Relaxed structures from a DFT study of these cases:
- Sb in place of one Nb atom 0.7 Å below the Si-terminated NbSi2(10-12) surface
- Sb in place of one Nb atom 1.2 Å below the Si-terminated NbSi2(10-12) surface
- Sb in place of one Nb atom 4.1 Å below the Si-terminated NbSi2(10-12) surface

They can include metastable forms, forms that only their symmetry keeps from distorting, and reference structures, such as a clean host or a free molecule. Many lattices were held, and may come from another functional. Learned potentials proposed many of the starting structures, and made any amorphous part.

A slab (23 Nb, 1 Sb and 52 Si atoms), relaxed in rev-vdW-DF2 with the first 24 atoms held:
76
Lattice="9.6135 0 0 0 10.6258 0 0 0 23.9" pbc="T T F"
Si 1.15 6.619 5.537
Si 5.957 6.619 5.537
Si 3.553 10.208 5.5
Si 8.36 10.208 5.5
Si 2.403 2.51 5.987
Si 7.21 2.51 5.987
Si 3.657 5.579 6.362
Si 8.464 5.579 6.362
Nb 1.202 9.098 6.381
Nb 6.008 9.098 6.381
Nb 0 1.47 6.812
Nb 4.807 1.47 6.812
Nb 1.202 4.468 7.243
Nb 6.008 4.468 7.243
Si 3.657 7.987 7.262
Si 8.464 7.987 7.262
Si 2.403 0.43 7.637
Si 7.21 0.43 7.637
Si 3.553 3.358 8.124
Si 8.36 3.358 8.124
Si 1.15 6.947 8.087
Si 5.957 6.947 8.087
Si 0 9.874 8.573
Si 4.807 9.874 8.573
Si 1.253 2.3 8.932
Si 6.062 2.307 8.925
Nb 3.598 5.833 8.99
Nb 8.402 5.837 8.979
Nb 2.389 8.83 9.411
Nb 7.202 8.819 9.422
Nb 3.602 1.193 9.827
Nb 8.408 1.202 9.833
Si 1.244 4.706 9.831
Si 6.058 4.714 9.82
Si 4.805 7.813 10.242
Si 9.606 7.805 10.224
Si 1.141 0.109 10.709
Si 5.958 0.098 10.697
Si 3.544 3.682 10.679
Si 8.372 3.689 10.67
Si 2.352 6.606 11.141
Si 7.187 6.643 11.148
Nb 1.2 2.598 11.56
Nb 6.003 2.596 11.55
Si 3.645 9.702 11.56
Si 8.458 9.709 11.561
Nb 4.812 5.586 11.952
Nb 9.607 5.594 11.974
Si 3.67 1.489 12.427
Si 8.465 1.5 12.435
Nb 1.202 8.571 12.419
Nb 5.981 8.614 12.471
Si 7.241 4.52 12.772
Si 2.46 4.536 12.924
Si 5.948 0.489 13.22
Si 3.552 7.477 13.191
Si 1.153 0.407 13.298
Si 8.292 7.479 13.303
Si 4.732 3.484 13.729
Si 9.599 3.301 13.824
Si 6.15 6.396 14.115
Nb 3.573 9.907 14.145
Si 1.052 6.603 14.192
Nb 8.373 9.962 14.151
Nb 2.396 2.279 14.487
Nb 7.166 2.344 14.526
Nb 8.427 5.306 14.937
Si 1.194 9.107 15.101
Si 5.998 9.642 15.24
Si 0.083 1.285 15.349
Si 4.825 1.332 15.33
Si 1.658 4.664 15.38
Si 4.57 7.692 15.397
Si 6.028 4.395 15.657
Si 8.855 7.774 15.688
Sb 3.837 5.506 16.82

A slab (23 Nb, 1 Sb and 52 Si atoms), relaxed in rev-vdW-DF2 with the first 24 atoms held:
76
Lattice="9.6135 0 0 0 10.6258 0 0 0 23.9" pbc="T T F"
Si 1.15 6.619 5.537
Si 5.957 6.619 5.537
Si 3.553 10.208 5.5
Si 8.36 10.208 5.5
Si 2.403 2.51 5.987
Si 7.21 2.51 5.987
Si 3.657 5.579 6.362
Si 8.464 5.579 6.362
Nb 1.202 9.098 6.381
Nb 6.008 9.098 6.381
Nb 0 1.47 6.812
Nb 4.807 1.47 6.812
Nb 1.202 4.468 7.243
Nb 6.008 4.468 7.243
Si 3.657 7.987 7.262
Si 8.464 7.987 7.262
Si 2.403 0.43 7.637
Si 7.21 0.43 7.637
Si 3.553 3.358 8.124
Si 8.36 3.358 8.124
Si 1.15 6.947 8.087
Si 5.957 6.947 8.087
Si 0 9.874 8.573
Si 4.807 9.874 8.573
Si 1.256 2.306 8.922
Si 6.065 2.307 8.918
Nb 3.601 5.835 8.991
Nb 8.397 5.84 8.98
Nb 2.392 8.83 9.409
Nb 7.204 8.815 9.419
Nb 3.605 1.193 9.823
Nb 8.411 1.201 9.826
Si 1.245 4.709 9.832
Si 6.054 4.717 9.825
Si 9.608 7.803 10.23
Si 4.811 7.808 10.259
Si 1.136 0.103 10.701
Si 5.958 0.081 10.693
Si 3.541 3.686 10.683
Si 8.372 3.693 10.66
Si 2.352 6.615 11.14
Si 7.187 6.648 11.165
Nb 1.201 2.591 11.531
Nb 6.016 2.586 11.527
Si 3.642 9.688 11.553
Si 8.454 9.695 11.563
Nb 4.805 5.588 11.964
Nb 9.609 5.591 11.984
Si 3.678 1.487 12.419
Si 8.479 1.48 12.421
Nb 1.201 8.58 12.424
Nb 5.949 8.575 12.543
Si 7.243 4.519 12.771
Si 2.445 4.512 12.928
Si 5.96 0.495 13.175
Si 1.166 0.432 13.263
Si 3.479 7.441 13.263
Si 8.284 7.469 13.335
Si 4.76 3.479 13.698
Si 0.017 3.307 13.813
Nb 3.581 9.965 14.104
Nb 8.413 9.967 14.14
Si 6.121 6.358 14.172
Si 1.121 6.587 14.179
Nb 2.443 2.323 14.51
Nb 7.204 2.334 14.504
Nb 8.427 5.287 14.946
Si 1.22 9.174 15.116
Si 6.051 9.751 15.218
Si 0.123 1.278 15.336
Si 4.835 1.382 15.294
Si 4.662 7.838 15.35
Si 1.446 4.613 15.45
Si 6.02 4.312 15.646
Si 8.95 7.757 15.687
Sb 3.569 3.862 16.833

A slab (23 Nb, 1 Sb and 52 Si atoms), relaxed in rev-vdW-DF2 with the first 24 atoms held:
76
Lattice="9.6135 0 0 0 10.6258 0 0 0 23.9" pbc="T T F"
Si 1.15 6.619 5.537
Si 5.957 6.619 5.537
Si 3.553 10.208 5.5
Si 8.36 10.208 5.5
Si 2.403 2.51 5.987
Si 7.21 2.51 5.987
Si 3.657 5.579 6.362
Si 8.464 5.579 6.362
Nb 1.202 9.098 6.381
Nb 6.008 9.098 6.381
Nb 0 1.47 6.812
Nb 4.807 1.47 6.812
Nb 1.202 4.468 7.243
Nb 6.008 4.468 7.243
Si 3.657 7.987 7.262
Si 8.464 7.987 7.262
Si 2.403 0.43 7.637
Si 7.21 0.43 7.637
Si 3.553 3.358 8.124
Si 8.36 3.358 8.124
Si 1.15 6.947 8.087
Si 5.957 6.947 8.087
Si 0 9.874 8.573
Si 4.807 9.874 8.573
Si 1.257 2.306 8.92
Si 6.058 2.308 8.93
Nb 3.599 5.838 8.972
Nb 8.4 5.835 8.98
Nb 2.398 8.816 9.417
Nb 7.202 8.828 9.421
Nb 3.603 1.191 9.831
Nb 8.409 1.2 9.833
Si 1.246 4.725 9.82
Si 6.053 4.725 9.825
Si 4.802 7.798 10.237
Si 9.603 7.808 10.222
Si 1.142 0.093 10.697
Si 5.931 0.094 10.697
Si 3.545 3.682 10.7
Si 8.358 3.692 10.681
Si 2.393 6.606 11.166
Si 7.181 6.629 11.153
Nb 1.192 2.58 11.508
Nb 5.988 2.582 11.57
Si 3.663 9.704 11.58
Si 8.473 9.7 11.588
Nb 9.611 5.617 11.947
Nb 4.813 5.588 11.969
Si 8.462 1.496 12.416
Nb 1.198 8.581 12.407
Nb 5.999 8.578 12.446
Si 3.51 1.51 12.493
Si 7.213 4.546 12.788
Si 2.381 4.556 12.802
Si 5.942 0.452 13.215
Si 1.279 0.457 13.259
Si 3.541 7.453 13.302
Si 8.35 7.48 13.272
Si 0.087 3.324 13.786
Si 4.833 3.323 13.785
Si 1.209 6.492 14.181
Nb 3.609 9.96 14.195
Nb 8.404 9.967 14.19
Si 6.003 6.414 14.251
Nb 7.272 2.369 14.5
Nb 8.453 5.291 14.92
Nb 3.594 5.228 14.981
Si 1.207 8.993 15.031
Si 6.05 8.916 15.097
Si 0.185 1.31 15.301
Si 5.636 0.679 15.562
Si 6.032 4.409 15.718
Si 4.044 7.663 15.714
Si 8.72 7.745 15.685
Sb 2.832 1.883 15.84
Si 1.175 4.712 15.813

A slab (23 Nb, 1 Sb and 52 Si atoms), relaxed in rev-vdW-DF2 with the first 24 atoms held:
76
Lattice="9.6135 0 0 0 10.6258 0 0 0 23.9" pbc="T T F"
Si 1.15 6.619 5.537
Si 5.957 6.619 5.537
Si 3.553 10.208 5.5
Si 8.36 10.208 5.5
Si 2.403 2.51 5.987
Si 7.21 2.51 5.987
Si 3.657 5.579 6.362
Si 8.464 5.579 6.362
Nb 1.202 9.098 6.381
Nb 6.008 9.098 6.381
Nb 0 1.47 6.812
Nb 4.807 1.47 6.812
Nb 1.202 4.468 7.243
Nb 6.008 4.468 7.243
Si 3.657 7.987 7.262
Si 8.464 7.987 7.262
Si 2.403 0.43 7.637
Si 7.21 0.43 7.637
Si 3.553 3.358 8.124
Si 8.36 3.358 8.124
Si 1.15 6.947 8.087
Si 5.957 6.947 8.087
Si 0 9.874 8.573
Si 4.807 9.874 8.573
Si 1.255 2.302 8.922
Si 6.059 2.307 8.925
Nb 3.595 5.837 8.973
Nb 8.403 5.836 8.973
Nb 2.395 8.818 9.416
Nb 7.203 8.824 9.412
Nb 3.6 1.198 9.848
Nb 8.412 1.205 9.827
Si 1.245 4.721 9.822
Si 6.053 4.728 9.82
Si 4.797 7.795 10.23
Si 9.609 7.807 10.233
Si 1.141 0.085 10.721
Si 5.934 0.089 10.688
Si 3.539 3.682 10.709
Si 8.353 3.698 10.677
Si 7.19 6.624 11.146
Si 2.386 6.612 11.166
Nb 1.183 2.576 11.512
Nb 5.986 2.587 11.554
Si 3.666 9.701 11.569
Si 8.474 9.699 11.565
Nb 0.001 5.604 11.95
Nb 4.818 5.592 11.961
Si 8.434 1.496 12.402
Nb 1.195 8.588 12.442
Nb 6.008 8.575 12.416
Si 3.518 1.521 12.541
Si 2.38 4.559 12.819
Si 7.207 4.554 12.789
Si 5.921 0.45 13.187
Si 1.301 0.471 13.297
Si 3.541 7.437 13.308
Si 8.353 7.449 13.276
Si 0.074 3.341 13.763
Si 4.805 3.355 13.751
Nb 8.32 9.933 14.136
Si 1.207 6.465 14.221
Nb 3.613 9.918 14.174
Si 6.006 6.393 14.269
Nb 7.249 2.356 14.494
Nb 8.452 5.274 14.924
Nb 3.612 5.295 14.96
Si 6.045 8.876 15.06
Si 1.082 8.956 15.065
Si 9.604 1.31 15.213
Si 5.658 0.634 15.533
Si 5.984 4.357 15.717
Si 4.015 7.679 15.72
Si 8.599 7.731 15.705
Si 1.226 4.606 15.759
Sb 2.173 0.521 16.395

A slab (23 Nb, 1 Sb and 52 Si atoms), relaxed in rev-vdW-DF2 with the first 24 atoms held:
76
Lattice="9.6135 0 0 0 10.6258 0 0 0 23.9" pbc="T T F"
Si 1.15 6.619 5.537
Si 5.957 6.619 5.537
Si 3.553 10.208 5.5
Si 8.36 10.208 5.5
Si 2.403 2.51 5.987
Si 7.21 2.51 5.987
Si 3.657 5.579 6.362
Si 8.464 5.579 6.362
Nb 1.202 9.098 6.381
Nb 6.008 9.098 6.381
Nb 0 1.47 6.812
Nb 4.807 1.47 6.812
Nb 1.202 4.468 7.243
Nb 6.008 4.468 7.243
Si 3.657 7.987 7.262
Si 8.464 7.987 7.262
Si 2.403 0.43 7.637
Si 7.21 0.43 7.637
Si 3.553 3.358 8.124
Si 8.36 3.358 8.124
Si 1.15 6.947 8.087
Si 5.957 6.947 8.087
Si 0 9.874 8.573
Si 4.807 9.874 8.573
Si 1.248 2.291 8.929
Si 6.057 2.308 8.924
Nb 3.584 5.843 8.987
Nb 8.396 5.838 8.977
Nb 2.399 8.826 9.392
Nb 7.212 8.814 9.433
Nb 3.606 1.202 9.841
Si 1.256 4.711 9.824
Si 6.039 4.733 9.811
Nb 8.417 1.19 9.854
Si 0.066 7.776 10.32
Si 4.792 7.819 10.254
Si 8.338 3.683 10.642
Si 1.139 0.043 10.734
Si 5.943 0.075 10.716
Si 3.531 3.693 10.665
Si 2.274 6.757 11.133
Si 7.179 6.653 11.161
Nb 5.976 2.596 11.536
Nb 1.211 2.555 11.552
Si 3.66 9.694 11.561
Si 8.471 9.698 11.567
Nb 4.745 5.626 11.924
Nb 9.578 5.545 11.951
Si 8.412 1.469 12.449
Si 3.625 1.486 12.461
Nb 5.978 8.574 12.511
Si 7.168 4.529 12.747
Si 2.391 4.554 12.797
Si 8.571 7.567 13.146
Si 5.928 0.496 13.212
Si 1.22 0.352 13.272
Si 3.441 7.512 13.274
Si 9.54 3.384 13.574
Si 4.759 3.354 13.775
Si 5.972 6.261 14.102
Nb 8.314 9.947 14.134
Nb 3.612 9.974 14.126
Si 1.129 6.259 14.243
Nb 7.19 2.368 14.541
Nb 2.322 2.368 14.562
Nb 8.32 5.263 14.907
Nb 3.656 5.352 14.903
Sb 1.186 8.781 15.013
Si 7.449 7.713 15.318
Si 5.983 9.786 15.274
Si 0.165 0.959 15.401
Si 4.78 1.433 15.366
Si 4.546 7.775 15.504
Si 5.922 4.376 15.719
Si 9.458 3.157 15.944
Si 1.498 4.749 16.087

A slab (23 Nb, 1 Sb and 52 Si atoms), relaxed in rev-vdW-DF2 with the first 24 atoms held:
76
Lattice="9.6135 0 0 0 10.6258 0 0 0 23.9" pbc="T T F"
Si 1.15 6.619 5.537
Si 5.957 6.619 5.537
Si 3.553 10.208 5.5
Si 8.36 10.208 5.5
Si 2.403 2.51 5.987
Si 7.21 2.51 5.987
Si 3.657 5.579 6.362
Si 8.464 5.579 6.362
Nb 1.202 9.098 6.381
Nb 6.008 9.098 6.381
Nb 0 1.47 6.812
Nb 4.807 1.47 6.812
Nb 1.202 4.468 7.243
Nb 6.008 4.468 7.243
Si 3.657 7.987 7.262
Si 8.464 7.987 7.262
Si 2.403 0.43 7.637
Si 7.21 0.43 7.637
Si 3.553 3.358 8.124
Si 8.36 3.358 8.124
Si 1.15 6.947 8.087
Si 5.957 6.947 8.087
Si 0 9.874 8.573
Si 4.807 9.874 8.573
Si 1.249 2.291 8.936
Si 6.053 2.303 8.931
Nb 3.586 5.838 8.987
Nb 8.402 5.835 8.966
Nb 2.399 8.827 9.38
Nb 7.215 8.817 9.434
Nb 3.606 1.201 9.833
Nb 8.416 1.19 9.848
Si 1.256 4.709 9.826
Si 6.043 4.72 9.82
Si 4.773 7.805 10.214
Si 0.071 7.782 10.344
Si 1.142 0.043 10.735
Si 5.943 0.091 10.733
Si 3.54 3.696 10.674
Si 8.342 3.687 10.671
Si 7.191 6.623 11.148
Si 2.275 6.764 11.147
Nb 1.2 2.558 11.549
Nb 5.997 2.587 11.548
Si 3.652 9.685 11.556
Si 8.484 9.698 11.592
Nb 4.776 5.627 11.949
Nb 9.584 5.557 11.942
Si 3.658 1.455 12.447
Si 8.413 1.481 12.429
Nb 5.981 8.566 12.386
Si 2.391 4.559 12.752
Si 7.164 4.578 12.773
Si 8.413 7.498 13.202
Si 1.234 0.324 13.255
Si 5.934 0.413 13.349
Si 3.476 7.474 13.262
Si 4.776 3.342 13.771
Si 9.603 3.391 13.758
Si 1.164 6.271 14.243
Nb 3.597 9.942 14.187
Nb 8.302 9.941 14.174
Si 5.942 6.487 14.259
Nb 2.366 2.379 14.492
Nb 7.183 2.387 14.491
Nb 3.581 5.305 14.901
Nb 8.348 5.263 14.937
Sb 1.114 8.812 14.968
Si 5.961 8.99 15.027
Si 0.004 1.36 15.15
Si 4.901 1.428 15.431
Si 7.988 7.665 15.613
Si 1.111 4.374 15.746
Si 5.94 4.415 15.692
Si 4.018 7.694 15.691
Si 2.895 0.683 16.399

A slab (23 Nb, 1 Sb and 52 Si atoms), relaxed in rev-vdW-DF2 with the first 24 atoms held:
76
Lattice="9.6135 0 0 0 10.6258 0 0 0 23.9" pbc="T T F"
Si 1.15 6.619 5.537
Si 5.957 6.619 5.537
Si 3.553 10.208 5.5
Si 8.36 10.208 5.5
Si 2.403 2.51 5.987
Si 7.21 2.51 5.987
Si 3.657 5.579 6.362
Si 8.464 5.579 6.362
Nb 1.202 9.098 6.381
Nb 6.008 9.098 6.381
Nb 0 1.47 6.812
Nb 4.807 1.47 6.812
Nb 1.202 4.468 7.243
Nb 6.008 4.468 7.243
Si 3.657 7.987 7.262
Si 8.464 7.987 7.262
Si 2.403 0.43 7.637
Si 7.21 0.43 7.637
Si 3.553 3.358 8.124
Si 8.36 3.358 8.124
Si 1.15 6.947 8.087
Si 5.957 6.947 8.087
Si 0 9.874 8.573
Si 4.807 9.874 8.573
Si 1.214 2.25 8.904
Si 6.072 2.311 8.93
Nb 3.594 5.823 9.002
Nb 8.403 5.854 8.983
Nb 2.419 8.808 9.41
Nb 7.214 8.823 9.428
Nb 8.405 1.203 9.817
Si 6.098 4.745 9.843
Si 1.202 4.844 9.793
Nb 3.612 1.19 9.866
Si 0.023 7.809 10.236
Si 4.818 7.812 10.229
Si 1.151 0.045 10.635
Si 3.779 3.731 10.643
Si 5.965 0.104 10.735
Si 8.317 3.75 10.664
Si 7.226 6.642 11.181
Si 2.41 6.653 11.176
Nb 6.045 2.615 11.582
Si 3.669 9.699 11.589
Si 8.489 9.707 11.568
Sb 1.474 2.539 11.798
Nb 0.043 5.643 12.021
Nb 4.845 5.65 12.017
Si 8.343 1.453 12.412
Nb 1.213 8.633 12.428
Nb 6.022 8.58 12.418
Si 3.925 1.405 12.581
Si 7.251 4.602 12.855
Si 2.46 4.773 12.946
Si 3.58 7.509 13.317
Si 8.382 7.497 13.309
Si 6.081 0.387 13.429
Si 1.312 0.249 13.739
Si 4.876 3.429 13.84
Si 0.066 3.515 14.027
Nb 8.469 9.974 14.141
Nb 3.689 9.95 14.217
Si 1.211 6.531 14.363
Si 6.04 6.522 14.352
Nb 2.481 2.421 14.549
Nb 7.298 2.419 14.521
Nb 8.443 5.413 15.035
Nb 3.674 5.368 15.06
Si 1.297 8.867 15.146
Si 6.1 8.936 15.052
Si 4.919 1.436 15.363
Si 0.064 1.467 15.352
Si 3.895 7.794 15.734
Si 8.675 7.846 15.734
Si 6.058 4.431 15.755
Si 1.271 4.544 15.866

A slab (23 Nb, 1 Sb and 52 Si atoms), relaxed in rev-vdW-DF2 with the first 24 atoms held:
76
Lattice="9.6135 0 0 0 10.6258 0 0 0 23.9" pbc="T T F"
Si 1.15 6.619 5.537
Si 5.957 6.619 5.537
Si 3.553 10.208 5.5
Si 8.36 10.208 5.5
Si 2.403 2.51 5.987
Si 7.21 2.51 5.987
Si 3.657 5.579 6.362
Si 8.464 5.579 6.362
Nb 1.202 9.098 6.381
Nb 6.008 9.098 6.381
Nb 0 1.47 6.812
Nb 4.807 1.47 6.812
Nb 1.202 4.468 7.243
Nb 6.008 4.468 7.243
Si 3.657 7.987 7.262
Si 8.464 7.987 7.262
Si 2.403 0.43 7.637
Si 7.21 0.43 7.637
Si 3.553 3.358 8.124
Si 8.36 3.358 8.124
Si 1.15 6.947 8.087
Si 5.957 6.947 8.087
Si 0 9.874 8.573
Si 4.807 9.874 8.573
Si 6.056 2.307 8.931
Nb 3.587 5.818 8.986
Nb 8.402 5.836 8.966
Si 1.198 2.264 9.075
Nb 2.391 8.841 9.419
Nb 7.194 8.822 9.405
Nb 3.629 1.179 9.827
Nb 8.388 1.185 9.817
Si 1.258 4.673 9.846
Si 6.031 4.709 9.821
Si 0.016 7.811 10.198
Si 4.787 7.806 10.215
Si 8.305 3.714 10.621
Si 5.941 0.089 10.73
Si 1.19 0.259 10.687
Si 3.482 3.668 10.69
Si 2.379 6.646 11.144
Si 7.18 6.631 11.121
Si 8.486 9.639 11.527
Nb 5.998 2.594 11.567
Si 3.665 9.712 11.57
Nb 9.602 5.656 11.944
Nb 4.802 5.607 11.969
Si 8.214 1.293 12.395
Nb 1.21 8.615 12.423
Nb 6.006 8.561 12.409
Si 3.642 1.504 12.459
Si 2.485 4.572 12.828
Si 7.156 4.573 12.797
Sb 0.201 3.206 13.177
Si 1.293 0.437 13.269
Si 3.551 7.482 13.278
Si 8.354 7.459 13.269
Si 5.964 0.373 13.39
Si 4.808 3.341 13.818
Nb 8.412 9.9 14.109
Si 1.205 6.442 14.193
Nb 3.6 9.927 14.19
Si 6.052 6.488 14.268
Nb 7.226 2.385 14.537
Nb 2.429 2.33 14.643
Nb 8.466 5.265 14.912
Nb 3.677 5.36 14.974
Si 1.246 8.873 15.094
Si 6.084 8.932 15.054
Si 4.873 1.375 15.339
Si 0.469 0.69 15.524
Si 6.005 4.445 15.691
Si 8.83 7.676 15.678
Si 3.962 7.788 15.681
Si 9.519 2.977 15.847
Si 1.438 4.72 15.977
